Relaxed surfaces of Ag4TeO5 (C2/c)

Miller indices refer to the conventional cell with roughly a = 16.0 Å, b = 6.3 Å, c = 11.3 Å, beta = 105.1°. A slab's termination, or an adsorbate's site, needn't be the most stable one. Unless it was free, the lattice is the bulk crystal's, which may come from another functional.

A (22-3) slab (80 Ag, 100 O and 20 Te atoms), relaxed in r2SCAN+rVV10 with the first 91 atoms held:
200
Lattice="8.5465 0 0 -3.7034 26.4605 0 0 0 28.644" pbc="T T F"
Te 6.535 8.842 11.574
Ag 5.421 5.658 11.724
O 1.419 7.572 11.769
O -0.076 14.183 11.764
O -0.784 16.99 11.774
Ag 5.975 2.156 11.89
O 4.09 3.887 11.886
Ag 1.939 22.343 11.933
O 3.491 14.34 11.981
Ag 1.606 16.07 11.977
O 8.365 1.236 12.093
O 7.657 4.043 12.103
O 6.162 10.654 12.097
Ag 2.16 12.568 12.142
Te 1.046 9.384 12.292
Ag 0.527 19.443 12.332
O -1.611 24.008 12.273
Ag -2.508 26.017 12.273
Te 0.586 2.913 12.549
O 5.064 8.203 12.593
O 0.579 11.164 12.827
Ag 4.844 22.724 12.917
Ag -0.185 6.257 12.984
O 2.352 2.1 13.147
O 1.679 4.561 13.087
O -0.698 8.697 13.12
Ag 5.254 12.939 13.079
O 6.274 15.115 13.089
Ag 4.437 16.561 13.117
O 2.6 18.006 13.145
O 1.025 24.425 13.113
Ag 4.215 0.404 13.249
Ag 3.619 20.183 13.154
Ag 4.029 10.397 13.316
O -0.252 21.958 13.407
O 3.81 24.919 13.64
Te 3.444 3.748 13.684
Ag -0.2 13.678 13.902
Te -0.719 23.738 13.941
Ag 2.835 7.105 13.961
O 1.938 9.114 13.961
O 4.92 2.618 14.131
O 4.212 5.426 14.141
Ag -1.833 20.554 14.091
O 2.712 22.467 14.136
O -0.06 2.775 14.348
Ag 6.602 4.505 14.344
Ag 6.935 10.778 14.3
Ag -1.279 17.051 14.256
O 5.383 18.782 14.252
Ag 7.156 1.003 14.509
O 1.111 16.131 14.46
O 0.403 18.939 14.47
O -1.092 25.55 14.464
O 3.385 12.443 14.639
Ag 2.488 14.452 14.639
Ag 5.523 7.879 14.698
Te 2.338 24.279 14.659
Te 1.879 17.809 14.916
O -2.19 23.098 14.96
O 1.871 26.059 15.193
Ag 1.294 11.159 15.284
Ag 1.704 1.374 15.446
Ag 1.108 21.153 15.351
O 2.723 3.55 15.456
Ag 0.886 4.996 15.483
O 7.596 6.441 15.511
Ag 0.069 8.618 15.521
O 6.021 12.86 15.48
O 3.644 16.996 15.513
O 2.971 19.456 15.454
O 0.595 23.592 15.487
Ag 5.508 15.3 15.616
Ag -3.225 25.293 15.683
O 4.744 10.393 15.774
O 0.259 13.354 16.007
Te 4.737 18.644 16.051
Ag 4.796 2.113 16.268
Te 4.277 12.173 16.308
Ag 4.127 22 16.327
O 3.231 24.009 16.328
Ag 3.163 8.989 16.458
O -0.839 10.902 16.503
O -2.334 17.514 16.497
O 5.504 20.321 16.507
Ag 3.717 5.486 16.623
O 1.832 7.217 16.619
O 1.233 17.67 16.714
Ag -0.652 19.401 16.711
Ag -0.319 25.674 16.667
Te -1.212 12.714 17.026
Ag 4.364 19.161 7.288
O 0.524 20.394 7.553
Ag 3.404 16.759 8.094
O -0.173 12.153 8.208
Ag 6.597 13.485 8.27
Ag -1.407 19.804 8.339
O 3.374 21.103 8.258
O 4.773 14.936 8.405
Ag 6.127 17.155 8.628
O 2.259 18.552 8.665
Ag 6.97 10.666 8.813
Te 1.64 20.4 9.04
O -2.437 21.937 9.016
Ag 0.885 13.888 9.195
Ag -0.529 23.661 9.219
O -1.594 25.686 9.331
O 5.26 19.365 9.401
Ag 1.371 11.189 9.488
O -0.955 15.555 9.502
Ag 0.42 17.347 9.453
Ag 0.946 7.514 9.573
O 1.147 22.179 9.642
O 3.414 12.815 9.654
O 2.451 15.467 9.772
Ag 2.23 24.32 9.757
O 5.609 9.16 9.916
Te 4.62 21.195 9.868
Ag 1.582 1.187 9.986
Ag -3.176 24.456 10.006
Ag 4.545 11.09 10.111
Ag 0.251 26.22 10.118
Te 4.069 14.505 10.16
O 0.328 19.633 10.219
O 5.863 0.389 10.329
Ag -0.217 5.181 10.263
O 3.959 22.9 10.46
O 2.953 20.349 10.637
O 1.238 3.181 10.731
Ag 2.54 5.174 10.692
Ag 3.575 7.779 10.715
O -0.265 9.42 10.732
O 5.88 13.734 10.718
O 5.156 16.178 10.772
Ag 3.507 18 10.773
O 6.953 7.025 11.036
O 2.433 9.997 11.128
Ag -0.823 12.096 11.065
Ag -0.888 21.707 11.159
Te -1.574 15.327 11.319
Ag -2.183 18.756 11.636
O 5.417 20.839 11.59
Ag 3.017 25.847 11.89
O 6.202 4.47 16.785
O 5.352 7.28 16.847
O 3.796 13.992 16.829
Ag 0.077 15.788 16.869
Ag 7.586 2.785 17.036
O 0 0.825 17.074
Ag -1.66 22.508 17.09
O 2.801 11.451 17.238
Te 6.85 6.178 17.291
O -1.634 14.554 17.441
Ag 6.102 9.532 17.536
Ag 2.703 26.071 17.587
Ag 3.028 16.098 17.656
O 5.617 12.032 17.815
O 3.964 18.366 17.794
O 2.541 1.316 17.946
O 0.098 5.467 17.908
O -0.698 7.864 17.931
Ag 1.835 13.528 17.874
Ag 2.147 19.702 17.919
Ag 1.138 23.35 17.854
O -2.239 25.206 17.997
O 0.334 21.093 18.084
O 5.304 1.722 18.307
Te 1.085 7.15 18.332
Ag 4.607 23.899 18.513
Ag 0.734 10.562 18.561
O -0.117 12.528 18.572
Ag -1.644 17.071 18.613
Te 0.923 0.464 18.737
O 3.108 22.298 18.715
O 0.632 25.744 18.729
O 1.693 8.738 19.036
O 6.249 5.971 19.09
O -1.278 19.208 19.105
Ag 1.705 3.833 19.184
Ag 5.272 3.931 19.203
Ag 4.188 6.456 19.249
Ag 5.031 19.837 19.246
O -1.711 22.182 19.308
O 2.127 6.063 19.445
Te 3.896 1.05 19.452
O 0.315 2.143 19.455
O 4.332 26.026 19.591
Te -0.399 20.784 19.85
Ag -0.796 24.286 19.881
O 3.532 2.81 20.039
O 2.26 0.215 20.225
O 1.71 20.191 20.214
Ag 6.958 1.578 20.275
Te 2.652 21.859 20.48
O 0.856 22.596 20.477
O 5.056 0.707 20.921
Ag 2.145 25.154 20.901
O 4.188 20.928 21.007
Ag -3.033 22.89 20.956
O 3.291 23.415 21.369

A (10-1) slab (64 Ag, 80 O and 16 Te atoms), relaxed in r2SCAN+rVV10:
160
Lattice="6.2126 0 0 0 16.9023 0 0 0 35.142" pbc="T T F"
O 3.659 7.32 7.214
O 5.66 15.771 7.214
O 6.128 5.995 7.362
O 3.191 14.446 7.362
Ag 1.772 8.028 7.929
Ag 1.335 16.479 7.929
Ag 1.816 5.238 7.983
Ag 1.29 13.689 7.983
Te 4.906 6.811 8.494
Te 4.413 15.262 8.494
O 5.973 8.415 8.711
O 3.346 16.866 8.711
O 3.877 5.047 8.89
O 5.442 13.498 8.89
O 5.99 3.312 9.175
O 3.329 11.763 9.175
Ag 5.665 1.211 9.521
Ag 3.654 9.662 9.521
Ag 1.795 2.992 9.682
Ag 1.312 11.443 9.682
O 3.694 7.547 9.886
O 5.625 15.999 9.886
O 5.906 5.925 10.16
O 3.413 14.376 10.16
Te 4.866 4.253 10.429
Te 4.453 12.704 10.429
Ag 2.321 0.302 10.58
O 3.723 2.717 10.555
Ag 0.786 8.753 10.58
O 5.596 11.169 10.555
Ag 1.902 6.116 10.654
Ag 1.205 14.568 10.654
O 3.724 5.211 11.702
O 5.595 13.662 11.702
O 5.969 3.739 11.929
Ag 4.539 7.771 11.859
O 3.35 12.19 11.929
Ag 4.78 16.222 11.859
O 0.976 0.597 12.217
O 2.131 9.048 12.217
Ag 2.007 3.462 12.385
Ag 1.1 11.913 12.385
Ag 4.824 1.97 12.922
Ag 4.495 10.421 12.922
Ag 0.307 5.674 12.963
Ag 2.799 14.125 12.963
O 6.047 7.895 13.396
O 3.272 16.346 13.396
Te 1.674 0.38 13.946
Ag 3.898 4.904 13.908
Te 1.432 8.831 13.946
Ag 5.421 13.355 13.908
O 2.69 2.006 14.057
O 0.416 10.457 14.057
O 2.327 7.032 14.178
O 0.78 15.483 14.178
O 0.153 1.273 14.725
O 2.953 9.724 14.725
Ag 0.436 3.433 15.009
Ag 2.67 11.884 15.009
Ag 4.685 7.942 15.227
Ag 4.634 16.393 15.227
O 0.187 5.58 15.329
O 2.92 14.031 15.329
Ag 3.815 2.456 15.839
Ag 5.504 10.907 15.839
O 2.798 4.856 15.865
O 0.885 8.278 15.853
O 0.308 13.307 15.865
O 2.222 16.729 15.853
Te 1.76 6.445 16.027
Te 1.346 14.896 16.027
O 3.239 7.364 16.854
O 6.08 15.815 16.854
Ag 0.548 1.159 17.189
Ag 2.559 9.61 17.189
Ag 4.809 5.587 17.267
Ag 4.51 14.038 17.267
O 5.221 3.125 17.368
O 4.098 11.576 17.368
O 0.992 6.212 17.774
O 2.115 14.664 17.774
Ag 1.404 3.751 17.875
Ag 1.703 12.202 17.875
Ag 5.665 8.179 17.953
Ag 3.654 16.63 17.953
O 2.974 1.973 18.288
O 0.133 10.424 18.288
Te 4.453 2.893 19.115
Te 4.866 11.344 19.115
O 5.328 1.059 19.289
O 3.414 4.481 19.277
Ag 2.398 6.882 19.303
O 3.991 9.51 19.289
O 5.904 12.933 19.277
Ag 0.708 15.333 19.303
O 6.026 3.757 19.813
O 3.293 12.209 19.813
Ag 1.527 1.395 19.915
Ag 1.579 9.847 19.915
Ag 5.777 5.905 20.133
Ag 3.542 14.356 20.133
O 6.06 8.064 20.417
O 3.259 16.515 20.417
O 3.886 2.306 20.964
O 5.433 10.757 20.964
O 3.522 7.332 21.085
O 5.797 15.783 21.085
Te 4.781 0.507 21.196
Ag 2.315 4.433 21.234
Te 4.538 8.958 21.196
Ag 0.792 12.885 21.234
O 0.166 1.442 21.746
O 2.94 9.893 21.746
Ag 5.905 3.664 22.179
Ag 1.389 7.368 22.22
Ag 3.413 12.115 22.179
Ag 1.718 15.819 22.22
Ag 4.206 5.875 22.757
Ag 5.113 14.326 22.757
O 4.082 0.29 22.925
O 5.237 8.741 22.925
O 0.244 5.599 23.213
O 2.863 14.05 23.213
Ag 1.674 1.566 23.283
Ag 1.432 10.018 23.283
O 2.488 4.127 23.44
O 0.618 12.578 23.44
Ag 4.311 3.221 24.488
Ag 5.008 11.672 24.488
Ag 5.427 0.585 24.562
O 2.49 6.62 24.587
Ag 3.892 9.036 24.562
O 0.616 15.071 24.587
Te 1.347 5.084 24.713
Te 1.76 13.536 24.713
O 0.307 3.412 24.982
O 2.8 11.863 24.982
O 2.519 1.79 25.256
O 0.587 10.241 25.256
Ag 4.418 6.345 25.46
Ag 4.901 14.796 25.46
Ag 0.548 8.126 25.621
Ag 2.558 16.578 25.621
O 0.223 6.026 25.967
O 2.883 14.477 25.967
O 2.336 4.29 26.253
O 0.77 12.741 26.253
O 0.239 0.923 26.431
O 2.867 9.374 26.431
Te 1.307 2.526 26.648
Te 1.799 10.978 26.648
Ag 4.441 1.309 27.213
Ag 4.397 4.099 27.159
Ag 4.878 9.761 27.213
Ag 4.922 12.55 27.159
O 0.085 3.343 27.78
O 3.021 11.794 27.78
O 2.554 2.017 27.928
O 0.552 10.468 27.928

A (11-1) slab (64 Ag, 80 O and 16 Te atoms), relaxed in r2SCAN+rVV10 with the first 58 atoms held:
160
Lattice="12.327 0 0 -4.9233 16.3686 0 0 0 25.3842" pbc="T T F"
Ag 5.941 4.146 10.799
Ag 3.479 12.33 10.799
Ag 8.724 3.704 11.076
Ag 6.262 11.888 11.076
O 4.01 5.749 11.173
O 1.549 13.933 11.173
O 11.057 3.341 11.522
O 8.596 11.525 11.522
Ag 3.742 1.925 11.648
Ag 1.281 10.11 11.648
Ag 6.946 1.414 11.839
Ag -0.448 5.507 11.839
Ag 4.485 9.599 11.839
Ag -2.91 13.691 11.839
Ag 10.15 0.903 12.03
Ag 7.688 9.088 12.03
O 0.374 7.672 12.156
O -2.088 15.856 12.156
O 7.42 5.264 12.505
O 4.959 13.448 12.505
Ag 2.707 7.309 12.602
Ag 0.245 15.493 12.602
Ag 9.047 6.69 12.908
Ag 5.49 6.867 12.879
Ag 6.585 14.874 12.908
Ag 3.028 15.052 12.879
O 0.395 0.308 13.068
Ag 0.609 2.868 13.054
O -2.067 8.493 13.068
Ag -1.853 11.052 13.054
O 5.671 3.318 13.205
O 3.209 11.503 13.205
O 8.409 2.809 13.412
O 1.69 5.162 13.397
O 5.948 10.993 13.412
O -0.771 13.346 13.397
O 2.823 1.778 13.641
Ag 3.767 4.396 13.594
O 0.361 9.962 13.641
Ag 1.305 12.581 13.594
Te 2.102 0.02 13.852
Te -0.359 8.204 13.852
O 9.574 0.251 14.028
O 6.862 0.582 14.022
Ag 10.524 3.981 14.035
O 7.112 8.436 14.028
O 4.401 8.766 14.022
Ag 8.063 12.165 14.035
Te 7.104 4.237 14.085
Te 4.642 12.421 14.085
O -0.728 6.25 14.274
O -3.19 14.434 14.274
O 1.398 7.592 14.709
O -1.064 15.777 14.709
Te 8.354 1.421 14.897
Ag 4.934 1.677 14.948
Te 5.893 9.605 14.897
Ag 2.472 9.861 14.948
O 6.042 2.604 7.329
O 3.21 10.8 7.349
O 6.402 13.555 7.513
O 8.852 5.795 7.716
Ag 4.906 12.071 7.734
O -3.493 14.847 7.685
Ag 7.27 4.247 7.818
Ag 0.47 0.352 7.86
O 4.157 0.658 7.907
Ag 9.066 8.204 7.939
O 1.589 8.682 7.86
Ag 1.768 12.361 7.919
O 0.186 2.432 8.085
O -1.03 6.99 8.149
O 4.409 8.242 8.14
O -2.329 10.359 8.114
O 6.998 0.052 8.184
Ag -0.258 9.735 8.173
Ag 1.116 6.638 8.513
Ag -1.353 14.962 8.466
Te 7.902 13.484 8.573
O 0.613 14.037 8.611
Te 5.673 1.462 8.731
Ag 2.521 1.983 8.674
O 3.028 5.807 8.68
Te 10.368 5.48 8.762
Te 3.039 9.542 8.775
Ag 9.006 1.177 8.876
O 10.049 3.544 8.875
O 5.811 5.808 8.935
Ag 6.452 9.363 8.869
O 7.603 11.554 8.922
O 3.297 13.923 8.912
O -2.65 12.913 9.28
O -0.178 4.818 9.4
Te 4.352 6.806 9.578
Te 1.928 15.039 9.621
O 4.493 10.461 9.712
O 1.785 10.67 9.693
O 7.124 2.278 9.789
O 4.482 2.602 9.761
Te -0.537 2.829 9.79
Te -2.969 10.959 9.805
O 11.051 1.088 9.978
O 8.604 9.225 10.077
Ag 5.165 14.824 10.068
Ag 7.568 6.701 10.184
O 2.947 8.149 10.224
O 7.332 14.273 10.16
O 0.574 16.366 10.222
O 9.738 6.049 10.412
Ag -1.116 8.31 10.529
Ag 1.196 0.04 10.605
O 1.153 2.57 10.633
O 5.642 7.844 10.632
O -1.281 10.756 10.631
Ag 2.415 4.359 10.708
O 3.292 15.947 10.66
Ag -0.05 12.533 10.778
O 8.638 5.164 14.833
O 6.147 13.358 14.867
O 5.944 5.35 15.119
O 3.447 13.51 15.102
Te 1.073 5.637 15.158
Te -1.395 13.823 15.157
Ag 11.684 1.19 15.43
O 0.491 3.818 15.406
Ag 9.28 9.432 15.483
O -2.05 12.047 15.455
O 1.393 0.483 15.6
O 7.192 2.919 15.626
O -1.044 8.663 15.613
O 4.742 11.093 15.623
O 7.419 10.511 15.665
O 9.855 2.304 15.759
O 2.792 5.391 15.903
O 0.326 13.544 15.89
Ag 7.639 7.05 15.958
Ag 4.108 7.055 15.99
Ag 1.629 15.205 15.969
Ag 5.096 15.168 15.973
Ag 2.415 2.674 16.177
Ag -0.1 10.871 16.18
O 8.037 0.373 16.485
Ag -1.993 6.681 16.51
O 5.626 8.624 16.546
Ag 2.356 12.136 16.546
Ag -4.47 14.883 16.474
Ag 4.845 3.975 16.555
O 0.285 6.191 16.828
O -2.123 14.429 16.843
Ag 11.107 4.027 16.886
Ag 8.466 4.553 17.042
Ag 6.349 12.601 17.006
Ag 3.552 0.13 17.205
Ag 1.073 8.271 17.205
Ag 6.136 1.252 17.393
Ag 3.666 9.466 17.408
Ag -3.307 12.487 17.464
O 4.203 2.162 17.636
O 1.71 10.313 17.617
Ag 7.444 10.286 17.945

A (310) slab (48 Ag, 60 O and 12 Te atoms), relaxed in r2SCAN+rVV10 with the first 45 atoms held:
120
Lattice="11.2121 0 0 2.087 12.0781 0 0 0 27.0554" pbc="T T F"
O 8.055 8.682 11.152
Ag 4.183 10.299 11.222
Ag 11.507 7.276 11.485
Ag 8.737 6.134 11.552
Ag 2.078 1.968 11.881
O 6.862 2.69 11.891
O 8.383 11.282 11.927
O 9.418 3.585 11.951
Ag 12.306 10.641 12.128
O 3.812 3.831 12.153
O 4.135 6.589 12.193
Ag 5.901 8.378 12.394
Te 9.138 9.613 12.43
O 2.777 11.974 12.497
Te 2.729 5.262 12.823
O 1.256 4.06 13.021
Ag 10.496 2.104 13.208
O 9.741 7.814 13.203
Ag 6.699 11.899 13.165
Ag 7.702 0.775 13.328
O 7.244 6.598 13.29
O 1.638 6.736 13.404
Ag 3.13 8.53 13.528
Ag 7.684 4.207 13.727
O 4.623 10.325 13.652
Ag 4.89 2.879 13.847
O 10.229 10.463 13.765
Ag 10.774 5.162 13.89
O 7.732 9.247 13.852
O 2.918 0.922 14.035
Te 3.532 11.798 14.232
O 3.484 5.086 14.558
Te 8.335 7.448 14.625
Ag 11.572 8.683 14.661
O 0.362 1.152 14.902
Ag 5.168 6.42 14.927
O 2.126 10.472 14.862
O 5.968 1.397 15.104
O 9.09 5.778 15.129
O 8.524 2.293 15.165
Ag 2.096 3.014 15.174
Ag 8.737 10.927 15.504
Ag 5.966 9.785 15.57
Ag 2.078 6.762 15.834
O 9.418 8.379 15.903
O 7.892 4.054 7.256
O 10.615 4.935 7.384
Ag 6.189 2.897 7.937
O 4.305 1.667 8.134
Ag 0.807 3.483 8.13
O 8.398 6.643 8.199
Ag 11.975 6.406 8.301
O 5.785 11.01 8.319
Ag 3.735 9.704 8.404
Te 9.032 4.857 8.469
O 3.301 11.939 8.505
O 2.529 7.593 8.67
Te 2.955 0.596 8.865
O 9.67 3.024 9.231
Ag 6.556 7.114 9.168
Ag 3.746 3.761 9.265
O 2.015 2.248 9.362
Ag 9.677 8.066 9.396
O 7.263 1.574 9.468
O 4.51 5.746 9.51
Ag 12.35 9.456 9.464
Ag 7.03 10.082 9.801
Ag 10.862 0.446 9.854
O 10.157 5.637 9.915
Ag 9.903 11.551 9.902
O 7.663 4.4 9.959
O 4.912 8.295 10.107
Te 3.434 7.086 10.302
Te 8.347 2.642 10.643
O 3.354 0.299 10.686
Ag 11.501 3.922 10.82
O 2.111 5.695 10.906
Ag 5.186 1.59 10.981
O 10.563 9.628 11.109
O 9.265 1.017 11.198
O 2.429 8.479 11.189
Ag 5.9 4.954 11.425
Ag 9.457 0.009 15.61
O 6.115 3.989 15.835
O 6.898 7.458 15.931
O 3.802 8.568 15.9
Ag 10.233 3.37 16.065
Ag 3.879 1.021 16.228
O 4.158 11.354 16.153
Te 7.029 2.367 16.365
O 12.019 4.684 16.417
Te 2.805 9.98 16.757
O 12.521 8.804 16.965
O 7.725 0.656 17.16
Ag 7.481 5.582 17.213
Ag 10.469 6.999 17.247
O 7.37 11.426 17.207
Ag 4.571 4.592 17.256
O 12.967 11.368 17.522
O 8.08 3.448 17.598
Ag 5.221 7.701 17.614
Ag 0.64 1.183 17.667
O 2.168 2.768 17.705
Ag 7.92 9.057 17.697
O 5.652 2.014 17.778
Ag 10.901 9.976 17.899
Te 1.237 4.428 18.239
O 3.704 9.501 18.404
Te 6.352 0.196 18.63
O 2.996 5.108 18.629
Ag 2.629 7.367 18.633
O 11.764 6.136 18.724
Ag 5.529 10.657 18.695
Ag 3.34 1.512 18.941
Ag 9.435 1.981 18.936
O 9.177 10.577 19.009
O 11.167 3.415 19.111
Ag 6.615 3.449 19.439
O 4.768 0.117 19.706
O 7.379 1.247 19.799

A (023) slab (80 Ag, 100 O and 20 Te atoms), relaxed in r2SCAN+rVV10 with the first 93 atoms held:
200
Lattice="15.1377 0 0 -5.2841 15.0218 0 0 0 28.7169" pbc="T T F"
O 1.99 11.888 11.748
O 13.385 0.574 11.917
Ag 10.24 2.505 11.898
O 12.618 3.265 11.939
O 4.694 12.913 11.901
Te 2.906 13.558 11.911
O 1.108 14.539 11.912
Ag 6.2 14.487 11.907
Ag 2.547 3.204 11.966
Ag 4.927 7.511 12.005
Ag 3.653 0.535 12.102
O 8.746 0.483 12.097
Te 6.947 1.464 12.099
O 5.16 2.109 12.108
O -2.765 11.757 12.071
Ag 9.203 5.574 12.213
Ag 8.427 8.734 12.206
Ag 4.024 10.457 12.248
O 7.863 3.133 12.262
O 3.657 5.579 12.353
O -1.958 9.015 12.399
O 2.483 8.436 12.543
O -0.897 5.389 12.698
O -0.029 2.425 12.884
Te 12.408 4.942 13.068
Ag 10.995 7.94 13.093
Ag 10.218 10.93 13.182
Te 13.313 1.896 13.295
Ag 9.442 13.92 13.27
O 10.612 4.413 13.479
O 11.481 1.449 13.665
O 2.817 13.424 13.82
O 6.926 1.259 14.01
O 7.257 12.845 13.965
O 2.72 3.705 14.101
Ag 1.275 11.403 14.115
Ag 1.381 1.264 14.151
Ag -3.127 13.126 14.158
O 5.424 4.729 14.255
Te 3.636 5.374 14.264
Ag 6.93 6.303 14.261
O 1.837 6.355 14.266
O 8.83 7.412 14.27
Ag 5.686 9.343 14.252
Ag -2.007 10.042 14.32
O 8.064 10.103 14.292
Ag 8.036 3.634 14.397
O 13.103 3.573 14.425
O 12.336 6.265 14.447
Ag 0.372 14.349 14.358
Ag 0.343 4.333 14.465
O 4.192 7.321 14.451
Ag -0.901 7.373 14.456
Te 2.393 8.302 14.452
O 0.605 8.947 14.462
Ag 9.156 0.551 14.559
Ag 4.754 2.274 14.602
O 3.309 9.972 14.616
Ag 4.649 12.412 14.566
O -0.897 12.418 14.706
O 13.909 0.832 14.752
O 3.212 0.252 14.897
O 9.686 12.228 15.052
O 10.554 9.264 15.238
Te 7.853 11.78 15.422
Ag 6.441 14.778 15.447
Ag 10.948 2.746 15.535
Ag 10.171 5.737 15.624
Te 8.759 8.734 15.649
O 6.058 11.251 15.833
O 6.926 8.287 16.019
O 3.546 5.241 16.174
O 7.987 4.661 16.318
O 2.372 8.097 16.364
Ag 2.005 3.219 16.469
Ag 12.74 4.942 16.511
Ag 11.964 8.103 16.504
O -1.834 10.543 16.455
O 8.794 1.919 16.646
O 0.869 11.567 16.609
Te -0.918 12.213 16.618
Ag 2.376 13.142 16.615
O -2.717 13.193 16.62
Ag 1.102 6.166 16.712
Te 3.123 0.119 16.806
O 1.335 0.764 16.816
O 8.549 10.412 16.778
Ag 3.482 10.473 16.751
Ag 10.927 11.171 16.818
O 7.782 13.103 16.8
O -0.363 14.16 16.805
Ag 9.682 14.211 16.809
O 4.039 1.788 16.969
O 1.597 2.292 7.342
Ag -0.228 1.286 7.915
O 7.993 15.018 8.144
O 3.845 3.457 8.239
Te 1.948 3.469 8.737
Ag 3.302 0.457 8.894
Ag 11.911 1.263 8.923
Ag -0.556 12.018 9.017
O 0.089 3.669 9.056
Ag 4.533 5.349 9.098
O -3.812 14.169 9.199
Ag 5.261 2.389 9.341
O 6.704 4.846 9.332
O 2.321 5.243 9.348
Ag 6.097 13.545 9.349
O 10.348 2.498 9.427
O 9.15 5.854 9.386
O 5.64 7.208 9.358
O 8.127 8.354 9.45
Ag 8.433 3.53 9.544
Te 5.805 9.803 9.5
Ag 2.207 11.521 9.469
Ag 0.615 14.464 9.536
Ag 9.354 0.531 9.557
O -3.053 11.427 9.565
Ag 8.873 13.883 9.623
Te 7.434 6.626 9.695
O -2.572 8.535 9.718
Ag 10.602 7.521 9.767
O 4.058 10.349 9.845
O 6.8 11.44 9.77
O 2.867 13.775 9.964
O 7.034 1.557 10.149
O 2.229 2.229 10.125
Ag 11.21 4.442 10.061
Ag 8.96 10.675 10.194
O -1.458 13.596 10.43
O -0.703 10.42 10.542
Te -3.358 13.089 10.663
Ag 0.235 1.119 10.776
Ag -0.3 4.46 10.911
Te -2.57 10.008 10.88
Ag -1.113 7.158 11.01
O 9.934 12.648 11.021
O 6.121 9.351 11.329
O 10.707 9.68 11.323
Ag 1.698 6.425 11.357
O 11.845 5.979 11.571
O 7.361 6.532 11.563
Ag 5.668 4.489 11.711
Ag 0.728 9.337 11.703
Ag 6.958 11.654 12.091
O -3.47 14.403 12.069
Ag -0.387 12.416 12.211
Ag 13.996 1.975 16.673
O 4.191 14.335 16.682
Ag 6.414 1.19 16.786
Ag 5.319 4.285 17.044
O -1.319 7.092 17.081
O 9.331 7.702 17.14
Ag 0.429 9.189 17.118
O 10.381 4.08 17.292
Ag 4.359 7.232 17.288
O 11.328 1.151 17.454
O 0.376 4.188 17.632
Ag 7.152 6.555 17.642
Te 8.55 3.682 17.84
Ag 5.701 12.648 17.775
Ag 6.29 9.315 17.863
Te 9.51 0.69 18.021
O 6.763 3.117 18.153
O 3.712 11.586 18.512
O -0.913 12.156 18.566
Ag 10.127 9.153 18.663
O -2.155 14.942 18.716
O 7.827 0.092 18.763
Ag 12.462 0.103 18.919
O 13.834 2.359 18.861
Ag 3.205 2.471 18.932
O 13.2 5.182 18.916
Ag 11.721 3.268 18.968
O 8.525 5.151 19.01
Te -1.386 7.044 18.969
O 3.886 8.74 19.022
Ag 0.672 13.891 18.954
O 9.37 2.349 19.1
Ag 10.473 6.108 19.069
O -0.799 8.877 19.114
Ag -2.49 10.174 19.159
Ag -3.142 13.093 19.18
Ag 0.387 0.35 19.29
Ag 1.873 7.931 19.348
O 10.803 11.265 19.27
Te -0.097 3.744 19.413
Ag 0.785 11.05 19.416
O 5.105 14.681 19.397
O 12.025 7.543 19.535
O 0.289 6.49 19.616
Ag 9.334 12.641 19.635
O 1.243 2.429 19.768
O 5.934 10.232 19.822
Te 4.026 10.428 19.953
Ag 3.305 13.542 20.12
Ag 6.651 12.256 20.383
O 7.987 13.937 20.356
O 2.294 10.128 20.627
O 4.358 11.914 21.115
